Relaxed structures: Ta(110) on Ti-ended CaTiO3(010) (orthorhombic perovskite structure)

The metal film is strained to fit the substrate, and the learned potential PET-MAD placed it. DFT then relaxed the substrate's upper half and the film's two nearest planes, with the rest of the film rigid.

The interface (24 Ca, 72 O, 44 Ta and 24 Ti atoms), relaxed in r2SCAN+rVV10:
164
Lattice="0 5.4347 0 -16.0515 0 0 0 0 33.772" pbc="T T F"
O -13.03 2.584 5.5
O -7.679 2.584 5.5
O -2.329 2.584 5.5
O -11.046 5.302 5.5
O -5.696 5.302 5.5
O -0.345 5.302 5.5
Ca -13.29 0.269 5.69
Ca -7.94 0.269 5.69
Ca -2.589 0.269 5.69
Ca -10.785 2.986 5.691
Ca -5.434 2.986 5.691
Ca -0.084 2.986 5.691
O -14.973 1.613 7.121
O -9.622 1.613 7.121
O -4.272 1.613 7.121
O -14.453 4.331 7.121
O -9.102 4.331 7.121
O -3.752 4.331 7.121
Ti -10.699 0.054 7.351
Ti -5.349 0.054 7.351
Ti 0.002 0.054 7.351
Ti -13.376 2.772 7.351
Ti -8.026 2.772 7.351
Ti -2.675 2.772 7.351
O -12.295 1.084 7.67
O -6.944 1.084 7.67
O -1.594 1.084 7.67
O -11.78 3.801 7.67
O -6.43 3.801 7.67
O -1.079 3.801 7.67
O -15.653 0.097 9.313
O -10.303 0.097 9.313
O -4.952 0.097 9.313
Ca -10.735 2.488 9.345
Ca -5.385 2.488 9.345
Ca -0.034 2.488 9.345
O -13.774 2.814 9.313
O -8.423 2.814 9.313
O -3.073 2.814 9.313
Ca -13.341 5.206 9.345
Ca -7.991 5.206 9.345
Ca -2.64 5.206 9.345
O -12.258 1.139 10.911
O -6.907 1.139 10.911
O -1.557 1.139 10.911
O -11.819 3.857 10.911
O -6.469 3.857 10.911
O -1.118 3.857 10.911
Ti -13.381 2.702 11.201
Ti -8.031 2.702 11.201
Ti -2.68 2.702 11.201
Ti -16.047 5.419 11.201
Ti -10.696 5.419 11.201
Ti -5.346 5.419 11.201
O -14.934 1.579 11.523
O -9.584 1.579 11.523
O -4.233 1.579 11.523
O -14.494 4.296 11.523
O -9.143 4.296 11.523
O -3.793 4.296 11.523
Ca -13.423 0.21 13.102
Ca -8.072 0.225 13.095
Ca -2.701 0.214 13.121
O -12.966 2.604 13.111
O -7.607 2.607 13.13
Ca -15.994 2.94 13.104
Ca -10.658 2.942 13.09
Ca -5.306 2.951 13.114
O -11.115 5.315 13.108
O -2.272 2.653 13.165
O -0.396 5.317 13.156
O -5.737 5.372 13.158
O -9.591 1.569 14.724
O -9.125 4.319 14.728
O -14.948 1.594 14.76
O -4.234 1.641 14.77
O -14.484 4.269 14.758
O -3.779 4.353 14.806
Ti -5.371 0.026 15.028
Ti -13.324 2.692 14.974
Ti -8.052 2.728 14.998
Ti -2.665 2.713 15.012
Ti -10.724 5.425 14.996
Ti -16.011 5.412 15.078
O -12.301 1.075 15.257
O -11.784 3.796 15.277
O -6.477 3.917 15.321
O -6.89 1.181 15.401
O -1.552 1.179 15.355
O -1.134 3.876 15.433
Ca -15.924 2.479 16.766
Ca -8.129 5.243 16.833
Ca -2.635 5.212 16.823
O -10.461 0.068 16.929
Ca -10.779 2.459 16.901
Ca -5.44 2.574 16.852
O -13.591 2.737 16.947
O -8.51 2.792 16.89
Ca -13.294 5.175 16.898
O -15.549 0.049 16.972
O -4.859 0.278 17.057
O -3.177 2.935 17.09
O -1.282 1.258 18.214
O -6.572 4.09 18.21
Ti -5.543 0.004 18.828
O -12.462 0.939 18.812
Ti -2.54 2.391 18.778
Ti -8.149 2.819 18.793
O -6.782 1.473 18.944
Ti -13.294 2.668 18.859
O -11.739 3.754 18.866
Ti -10.715 5.426 18.926
O -9.777 1.712 19.034
O -14.723 3.988 19.037
Ti -0.155 5.197 18.997
O -8.98 4.5 19.076
O -1.647 4.071 19.162
O -3.896 1.299 19.48
O -14.603 1.624 20.014
O -4.443 4.256 20.012
Ta -12.829 0.929 21.026
Ta -9.931 1.562 21.112
Ta -7.088 1.791 21.148
Ta -14.573 3.574 21.137
Ta -11.661 3.831 21.107
Ta -8.722 4.457 21.119
Ta -2.932 5.408 21.123
Ta -4.205 2.43 21.257
Ta -1.39 3.192 21.278
Ta -15.892 0.794 21.402
Ta -5.914 4.7 21.499
Ta -7.964 0.485 23.532
Ta -5.027 0.972 23.533
Ta -2.122 1.506 23.482
Ta -12.298 2.468 23.484
Ta -9.432 2.963 23.534
Ta -3.551 3.98 23.54
Ta -0.647 4.49 23.535
Ta -13.756 4.979 23.476
Ta -10.864 5.423 23.464
Ta -15.229 2.057 23.58
Ta -6.515 3.376 23.614
Ta -2.837 0.01 25.798
Ta -15.97 0.504 25.798
Ta -13.052 0.998 25.798
Ta -10.133 1.492 25.798
Ta -7.215 1.987 25.798
Ta -4.297 2.481 25.798
Ta -1.378 2.975 25.798
Ta -14.511 3.469 25.798
Ta -11.593 3.963 25.798
Ta -8.674 4.457 25.798
Ta -5.756 4.951 25.798
Ta -10.863 0.01 28.128
Ta -7.945 0.504 28.128
Ta -5.026 0.998 28.128
Ta -2.108 1.492 28.128
Ta -15.241 1.987 28.128
Ta -12.322 2.481 28.128
Ta -9.404 2.975 28.128
Ta -6.485 3.469 28.128
Ta -3.567 3.963 28.128
Ta -0.648 4.457 28.128
Ta -13.781 4.951 28.128

The substrate's slab alone (24 Ca, 72 O and 24 Ti atoms), relaxed in r2SCAN+rVV10:
120
Lattice="0 5.4347 0 -16.0515 0 0 0 0 33.772" pbc="T T F"
O -13.03 2.584 5.5
O -7.679 2.584 5.5
O -2.329 2.584 5.5
O -11.046 5.302 5.5
O -5.696 5.302 5.5
O -0.345 5.302 5.5
Ca -13.29 0.269 5.69
Ca -7.94 0.269 5.69
Ca -2.589 0.269 5.69
Ca -10.785 2.986 5.691
Ca -5.434 2.986 5.691
Ca -0.084 2.986 5.691
O -14.973 1.613 7.121
O -9.622 1.613 7.121
O -4.272 1.613 7.121
O -14.453 4.331 7.121
O -9.102 4.331 7.121
O -3.752 4.331 7.121
Ti -10.699 0.054 7.351
Ti -5.349 0.054 7.351
Ti 0.002 0.054 7.351
Ti -13.376 2.772 7.351
Ti -8.026 2.772 7.351
Ti -2.675 2.772 7.351
O -12.295 1.084 7.67
O -6.944 1.084 7.67
O -1.594 1.084 7.67
O -11.78 3.801 7.67
O -6.43 3.801 7.67
O -1.079 3.801 7.67
O -15.653 0.097 9.313
O -10.303 0.097 9.313
O -4.952 0.097 9.313
Ca -10.735 2.488 9.345
Ca -5.385 2.488 9.345
Ca -0.034 2.488 9.345
O -13.774 2.814 9.313
O -8.423 2.814 9.313
O -3.073 2.814 9.313
Ca -13.341 5.206 9.345
Ca -7.991 5.206 9.345
Ca -2.64 5.206 9.345
O -12.258 1.139 10.911
O -6.907 1.139 10.911
O -1.557 1.139 10.911
O -11.819 3.857 10.911
O -6.469 3.857 10.911
O -1.118 3.857 10.911
Ti -13.381 2.702 11.201
Ti -8.031 2.702 11.201
Ti -2.68 2.702 11.201
Ti -16.047 5.419 11.201
Ti -10.696 5.419 11.201
Ti -5.346 5.419 11.201
O -14.934 1.579 11.523
O -9.584 1.579 11.523
O -4.233 1.579 11.523
O -14.494 4.296 11.523
O -9.143 4.296 11.523
O -3.793 4.296 11.523
Ca -13.432 0.235 13.14
Ca -8.082 0.235 13.14
Ca -2.731 0.235 13.14
O -12.95 2.604 13.118
O -7.6 2.604 13.118
O -2.249 2.604 13.118
Ca -15.997 2.952 13.139
Ca -10.646 2.952 13.139
Ca -5.295 2.952 13.139
O -11.128 5.322 13.118
O -5.778 5.322 13.118
O -0.427 5.322 13.118
O -14.922 1.532 14.683
O -9.571 1.532 14.683
O -4.221 1.532 14.683
O -14.508 4.25 14.683
O -9.158 4.25 14.683
O -3.807 4.25 14.683
Ti -10.723 0.068 14.989
Ti -5.372 0.068 14.989
Ti -0.021 0.068 14.989
Ti -13.357 2.785 14.989
Ti -8.007 2.785 14.989
Ti -2.656 2.785 14.989
O -12.254 1.116 15.343
O -6.903 1.116 15.343
O -1.553 1.116 15.343
O -11.826 3.834 15.343
O -6.475 3.834 15.343
O -1.125 3.834 15.343
O -15.619 0.071 16.919
O -10.269 0.071 16.919
O -4.918 0.071 16.919
O -13.811 2.788 16.919
O -8.461 2.788 16.919
O -3.11 2.788 16.919
Ca -10.793 2.539 17.064
Ca -5.443 2.539 17.064
Ca -0.092 2.539 17.064
Ca -13.287 5.256 17.064
Ca -7.937 5.256 17.064
Ca -2.586 5.256 17.064
O -12.168 1.285 18.558
O -6.818 1.285 18.558
O -1.468 1.285 18.558
O -11.912 4.002 18.558
O -6.561 4.002 18.558
O -1.211 4.002 18.558
Ti -13.477 2.629 18.724
Ti -8.127 2.629 18.724
Ti -2.776 2.629 18.724
Ti -15.954 5.346 18.724
Ti -10.603 5.346 18.724
Ti -5.253 5.346 18.724
O -14.885 1.545 19.09
O -9.535 1.545 19.09
O -4.184 1.545 19.09
O -14.546 4.263 19.089
O -9.195 4.263 19.089
O -3.845 4.263 19.089

The strained film alone (44 Ta atoms), relaxed in r2SCAN+rVV10:
44
Lattice="0 5.4347 0 -16.0515 0 0 0 0 33.772" pbc="T T F"
Ta -15.644 0.381 21.572
Ta -12.726 0.875 21.572
Ta -9.807 1.369 21.572
Ta -6.889 1.863 21.572
Ta -3.97 2.357 21.572
Ta -1.052 2.852 21.572
Ta -14.185 3.345 21.572
Ta -11.267 3.84 21.572
Ta -8.348 4.334 21.572
Ta -5.43 4.828 21.572
Ta -2.511 5.322 21.572
Ta -7.619 0.38 23.755
Ta -4.701 0.874 23.755
Ta -1.782 1.368 23.755
Ta -14.915 1.862 23.755
Ta -11.997 2.357 23.755
Ta -9.078 2.851 23.755
Ta -6.16 3.345 23.755
Ta -3.241 3.839 23.755
Ta -0.323 4.333 23.755
Ta -13.456 4.827 23.755
Ta -10.538 5.321 23.755
Ta -15.644 0.38 26.031
Ta -12.725 0.874 26.031
Ta -9.807 1.368 26.031
Ta -6.888 1.862 26.031
Ta -3.97 2.356 26.031
Ta -1.051 2.85 26.031
Ta -14.184 3.345 26.031
Ta -11.266 3.838 26.031
Ta -8.347 4.333 26.031
Ta -5.429 4.827 26.031
Ta -2.511 5.321 26.031
Ta -7.618 0.38 28.361
Ta -4.699 0.874 28.361
Ta -1.781 1.368 28.361
Ta -14.914 1.862 28.361
Ta -11.996 2.356 28.361
Ta -9.077 2.85 28.361
Ta -6.159 3.344 28.361
Ta -3.24 3.838 28.361
Ta -0.322 4.332 28.361
Ta -13.455 4.827 28.361
Ta -10.536 5.321 28.361
